Relaxed structures: amorphous Si50Al29B21 oxide

A learned potential made each cell by melting and quenching, and DFT then relaxed it at 0 K.

A cell of the glass, with its volume free (Al10B8O63Si18), relaxed in r2SCAN+rVV10:
99
Lattice="11.0942 0 0 0 11.0942 0 0 0 11.0942" pbc="T T T"
O 1.842 0.436 0.022
O 4.35 3.904 0.247
Si 7.495 2.841 0.317
O 0.001 5.5 0.284
O 6.719 8.537 0.299
Si 9.318 0.473 0.395
O 4.445 0.928 0.379
O 10.361 8.644 0.45
Al 9.435 5.201 0.594
O 8.105 1.406 0.842
O 5.807 6.068 0.799
O 3.372 9.612 0.848
Si 3.138 0.16 0.944
Si 7.04 7.109 0.913
O 1.716 7.448 1.052
Si 5.333 4.596 1.309
O 6.616 3.607 1.459
O 9.881 10.841 1.731
Si 2.477 8.645 1.771
Si 10.566 9.386 1.85
O 1.106 9.634 2.196
O 9.2 5.384 2.287
O 7.589 7.153 2.429
O 2.787 0.482 2.501
O 4.589 4.759 2.74
B 8.493 6.256 2.994
O 3.184 8.256 3.147
O 10.1 8.561 3.137
Al 1.622 10.878 3.614
O 0.092 0.657 3.996
Si 5.114 4.564 4.25
Al 0.172 8.251 4.328
O 5.978 3.219 4.354
O 8.567 6.257 4.373
O 5.93 5.928 4.669
O 0.389 6.629 4.712
O 1.427 9.38 4.737
O 7.233 0.555 4.812
Al 3.164 8.782 4.813
B 10.212 0.519 5.049
O 2.275 0.788 5.14
O 1.44 3.441 5.105
O 4.002 10.306 5.065
O 9.319 10.591 5.119
Al 6.136 1.772 5.249
Al 0.866 1.859 5.216
O 3.895 4.457 5.317
B 3.595 0.438 5.397
Si 7.365 6.095 5.403
B 7.974 10.742 5.463
O 4.474 1.407 5.906
O 10.437 1.466 5.997
Si 2.508 4.17 6.05
O 3.461 7.611 6.037
Si 0.345 6.038 6.182
O 7.502 4.743 6.267
O 7.479 7.345 6.433
O 10.257 4.955 6.479
O 7.463 9.968 6.479
O 1.777 5.463 6.663
O 6.49 2.303 6.929
B 4.422 7.49 6.957
O 0.042 7.344 7.162
O 5.281 8.558 7.176
Si 6.879 8.657 7.173
O 2.888 3.193 7.352
Si 7.144 3.706 7.426
Al 4.606 2.485 7.472
O 4.605 6.298 7.67
O 5.617 4.175 8.025
Si 9.952 4.385 7.982
O 8.566 3.55 8.175
B 5.634 5.61 8.226
O 0.176 3.74 8.529
O 1.195 1.164 8.672
Al 1.649 2.832 8.724
Si 10.836 7.167 8.729
O 7.391 8.564 8.743
O 9.671 5.896 8.778
O 6.778 6.009 8.79
O 4.41 1.551 8.866
Al 8.159 6.95 9.303
O 9.734 8.205 9.331
O 1.063 7.008 9.584
O 0.115 10.019 9.735
O 6.146 10.923 9.795
Si 0.686 0.433 9.995
Si 5.334 1.173 10.116
O 2.429 3.281 10.154
Al 7.165 9.657 10.174
O 6.452 2.382 10.251
B 10.134 9.291 10.28
O 8.859 10.256 10.493
O 10.487 1.215 10.675
B 3.122 4.2 10.808
O 8.708 3.792 10.991
O 2.694 5.49 10.973
O 8.282 6.519 11.033
Si 1.323 6.312 11.061

A cell of the glass, with its volume free (Al10B8O63Si18), relaxed in r2SCAN+rVV10:
99
Lattice="11.0058 0 0 0 11.0058 0 0 0 11.0058" pbc="T T T"
Al 7.584 1.331 0.297
O 2.332 3.953 0.289
O 9.331 5.831 0.272
Al 1.968 10.528 0.374
O 10.98 2.848 0.738
O 7.073 6.165 0.714
O 9.06 9.341 0.918
O 4.906 4.625 0.99
O 4.731 7.279 1.005
O 2.842 9.188 1.02
O 2.261 0.972 1.301
O 4.621 0.922 1.397
Si 5.637 6.011 1.434
B 9.677 5.85 1.594
O 7.159 0.453 1.69
B 3.417 1.478 1.774
Si 4.041 8.507 1.833
O 5.217 9.564 2.204
Si 5.712 0.097 2.27
Si 10.754 3.325 2.27
O 9.939 4.72 2.292
O 9.804 7.016 2.319
Al 8.951 8.616 2.428
O 3.519 2.583 2.589
O 1.119 3.594 3.036
O 5.849 5.878 3.007
O 9.944 2.253 3.16
O 3.525 7.807 3.209
O 7.48 8.234 3.163
O 3.167 5.111 3.41
Si 2.652 3.584 3.491
O 5.75 0.573 3.827
O 1.192 6.791 3.833
O 10.112 8.927 3.829
Si 2.755 6.601 3.949
Al 10.57 7.147 3.958
O 7.366 4.476 4.543
Si 6.298 5.694 4.529
B 7.196 8.273 4.49
O 9.6 0.331 4.809
Si 9.858 1.922 4.756
O 3.658 10.923 4.76
B 4.966 0.215 4.86
O 2.714 2.986 5.021
O 6.73 7.135 5.133
Si 10.373 9.943 5.13
O 7.367 9.403 5.196
O 0.966 10.091 5.23
O 9.706 6.498 5.251
O 0.253 2.232 5.539
O 8.719 2.794 5.457
O 5.077 5.238 5.494
O 3.191 6.705 5.525
B 8.136 4.029 5.578
Al 2.437 10.559 5.894
O 5.595 0.14 6.114
B 4.244 6.096 6.148
Si 1.696 2.499 6.163
O 9.781 9.343 6.477
Al 7.331 10.508 6.462
O 8.326 4.825 6.682
Si 9.568 5.884 6.728
O 2.165 1.058 6.918
O 10.867 4.907 6.95
O 3.335 9.746 7.309
O 8.243 0.574 7.445
O 1.88 3.462 7.449
O 4.437 6.343 7.474
Al 4.964 10.524 7.639
O 9.6 6.97 7.903
Al 10.184 8.593 7.976
Si 0.959 4.677 8.068
O 6.501 9.875 8.105
O 1.897 5.974 8.241
O 0.914 8.879 8.218
O 4.437 1.095 8.41
Si 2.408 9.151 8.629
Al 2.611 1.119 8.702
Si 3.389 6.392 8.687
O 6.451 3.163 8.835
Al 7.873 10.835 8.951
O 3.26 7.928 9.228
O 9.284 9.486 9.257
Si 5.477 1.987 9.382
O 0.4 4.212 9.509
O 2.579 10.509 9.572
O 7.682 5.017 9.724
O 1.563 1.915 9.756
B 7.274 3.724 9.834
O 3.94 5.347 9.76
O 6.452 0.808 9.961
O 4.348 2.725 10.276
O 8.871 0.487 10.438
Si 1.06 3.188 10.592
Si 9.763 10.114 10.735
Si 3.875 4.182 10.863
B 8.026 5.667 10.886
O 7.57 3.024 10.975
O 0.306 10.299 10.974
